Relaxed structures: Pnma PtGe(001) on Fm-3m Au(100)

4 cells of PtGe(001) on 10 of Au(100), with [100] along [011]; the film is strained by +1.0% and −2.1% in the plane and +0.7% along its normal. The learned potential PET-MAD placed the film on the substrate, for up to three pairs of terminations. DFT then relaxed up to 6 Å on each side of the interface, with the rest of the substrate held and the rest of the film rigid, and the same atoms of each slab alone.

The interface (60 Au, 32 Ge and 32 Pt atoms), relaxed in r2SCAN+rVV10:
124
Lattice="5.8147 0 0 0 14.5368 0 0 0 38.4" pbc="T T F"
Au 1.456 1.448 7.562
Au 4.364 1.448 7.562
Au 1.456 4.355 7.562
Au 4.364 4.355 7.562
Au 1.456 7.262 7.562
Au 4.364 7.262 7.562
Au 1.456 10.17 7.562
Au 4.364 10.17 7.562
Au 1.456 13.077 7.562
Au 4.364 13.077 7.562
Au 0.001 2.9 9.599
Au 2.908 2.9 9.599
Au 0.001 5.807 9.599
Au 2.908 5.807 9.599
Au 0.001 8.715 9.599
Au 2.908 8.715 9.599
Au 0.001 11.622 9.599
Au 2.908 11.622 9.599
Au 0.001 14.529 9.599
Au 2.908 14.529 9.599
Au 1.46 1.457 11.667
Au 4.368 1.457 11.667
Au 1.46 4.364 11.667
Au 4.368 4.364 11.667
Au 1.46 7.271 11.667
Au 4.368 7.271 11.667
Au 1.46 10.179 11.667
Au 4.368 10.179 11.667
Au 1.46 13.086 11.667
Au 4.368 13.086 11.667
Au 2.922 0.007 13.694
Au 2.904 2.912 13.708
Au 5.803 2.907 13.696
Au 2.917 5.813 13.698
Au 5.808 5.833 13.696
Au 0.012 8.749 13.718
Au 2.935 8.726 13.687
Au 0.014 11.625 13.729
Au 2.934 11.636 13.688
Au 0 14.519 13.704
Au 4.358 1.435 15.737
Au 1.428 1.455 15.719
Au 1.395 4.366 15.728
Au 4.358 4.373 15.736
Au 1.5 7.263 15.7
Au 1.566 10.179 15.715
Au 1.532 13.106 15.724
Au 4.364 7.327 15.752
Au 4.333 10.187 15.825
Au 4.352 13.03 15.773
Au 2.868 2.911 17.684
Au 2.918 5.808 17.749
Au 0.172 8.735 17.667
Au 0.206 11.626 17.678
Au 5.776 14.516 17.724
Au 5.688 5.857 17.798
Au 2.996 0.018 17.877
Au 5.607 2.897 17.911
Au 3.216 8.665 18.165
Au 3.227 11.642 18.191
Ge 1.414 10.064 19.521
Ge 1.401 13.702 19.645
Ge 1.519 2.789 19.734
Ge 1.459 6.363 19.693
Pt 5.416 1.048 20.347
Pt 5.428 8.153 20.341
Pt 5.403 4.553 20.356
Pt 5.439 11.893 20.371
Pt 2.481 8.266 20.976
Pt 2.487 11.852 20.979
Pt 2.499 0.918 21.051
Pt 2.493 4.607 21.108
Ge 4.276 10.031 21.53
Ge 4.248 2.783 21.61
Ge 4.263 6.395 21.573
Ge 4.28 13.706 21.553
Ge 0.66 0.964 22.666
Ge 0.635 4.596 22.678
Ge 0.672 8.226 22.651
Ge 0.679 11.865 22.668
Pt 2.512 10.052 23.338
Pt 2.5 2.761 23.402
Pt 2.51 6.446 23.375
Pt 2.518 13.641 23.36
Pt 5.401 2.779 24.04
Pt 5.408 6.419 24.032
Pt 5.415 10.043 24.014
Pt 5.414 13.688 24.025
Ge 3.598 0.937 24.703
Ge 3.595 4.605 24.703
Ge 3.603 8.248 24.699
Ge 3.61 11.848 24.695
Ge 1.409 2.769 25.735
Ge 1.409 6.404 25.735
Ge 1.409 10.038 25.735
Ge 1.409 13.672 25.735
Pt 5.417 0.969 26.405
Pt 5.417 4.603 26.405
Pt 5.417 8.237 26.405
Pt 5.417 11.871 26.405
Pt 2.502 0.955 27.072
Pt 2.502 4.589 27.072
Pt 2.502 8.223 27.072
Pt 2.502 11.857 27.072
Ge 4.292 2.78 27.743
Ge 4.292 6.414 27.743
Ge 4.292 10.049 27.743
Ge 4.292 13.683 27.743
Ge 0.733 0.957 28.859
Ge 0.733 4.591 28.859
Ge 0.733 8.226 28.859
Ge 0.733 11.86 28.859
Pt 2.492 2.773 29.457
Pt 2.492 6.407 29.457
Pt 2.492 10.041 29.457
Pt 2.492 13.675 29.457
Pt 5.33 2.775 30.023
Pt 5.33 6.409 30.023
Pt 5.33 10.043 30.023
Pt 5.33 13.677 30.023
Ge 3.638 0.956 30.767
Ge 3.638 4.59 30.767
Ge 3.638 8.224 30.767
Ge 3.638 11.858 30.767

The strained slab of Pnma PtGe(001) alone (32 Ge and 32 Pt atoms), relaxed in r2SCAN+rVV10:
64
Lattice="5.8147 0 0 0 14.5368 0 0 0 25.6" pbc="T T F"
Ge 1.353 2.781 7.08
Ge 1.353 10.05 7.08
Ge 0.75 6.42 7.189
Ge 0.75 13.689 7.189
Pt 5.397 1.293 8.161
Pt 5.397 4.275 8.16
Pt 5.396 8.561 8.161
Pt 5.397 11.543 8.16
Pt 2.362 0.619 8.499
Pt 2.363 4.948 8.488
Pt 2.362 7.888 8.499
Pt 2.362 12.216 8.488
Ge 3.554 2.784 8.742
Ge 3.554 10.053 8.743
Ge 4.338 6.416 9.125
Ge 4.338 13.685 9.125
Ge 0.705 1 10.338
Ge 0.712 4.553 10.335
Ge 0.705 8.268 10.338
Ge 0.712 11.822 10.335
Pt 2.529 2.774 11.021
Pt 2.478 6.411 11.025
Pt 2.529 10.042 11.022
Pt 2.478 13.679 11.025
Pt 5.407 6.41 11.629
Pt 5.407 13.678 11.629
Pt 5.442 2.78 11.714
Pt 5.442 10.049 11.714
Ge 3.633 0.957 12.317
Ge 3.63 4.594 12.316
Ge 3.633 8.225 12.317
Ge 3.63 11.863 12.316
Ge 1.409 2.767 13.386
Ge 1.409 6.401 13.386
Ge 1.409 10.035 13.386
Ge 1.409 13.67 13.386
Pt 5.417 0.966 14.055
Pt 5.417 4.601 14.055
Pt 5.417 8.235 14.055
Pt 5.417 11.869 14.055
Pt 2.502 0.952 14.722
Pt 2.502 4.587 14.722
Pt 2.502 8.221 14.722
Pt 2.502 11.855 14.722
Ge 4.291 2.778 15.394
Ge 4.291 6.412 15.394
Ge 4.291 10.046 15.394
Ge 4.291 13.68 15.394
Ge 0.733 0.955 16.51
Ge 0.733 4.589 16.51
Ge 0.733 8.223 16.51
Ge 0.733 11.858 16.51
Pt 2.492 2.77 17.108
Pt 2.492 6.404 17.108
Pt 2.492 10.039 17.108
Pt 2.492 13.673 17.108
Pt 5.33 2.772 17.674
Pt 5.33 6.407 17.674
Pt 5.33 10.041 17.674
Pt 5.33 13.675 17.674
Ge 3.638 0.954 18.418
Ge 3.638 4.588 18.418
Ge 3.638 8.222 18.418
Ge 3.638 11.856 18.418
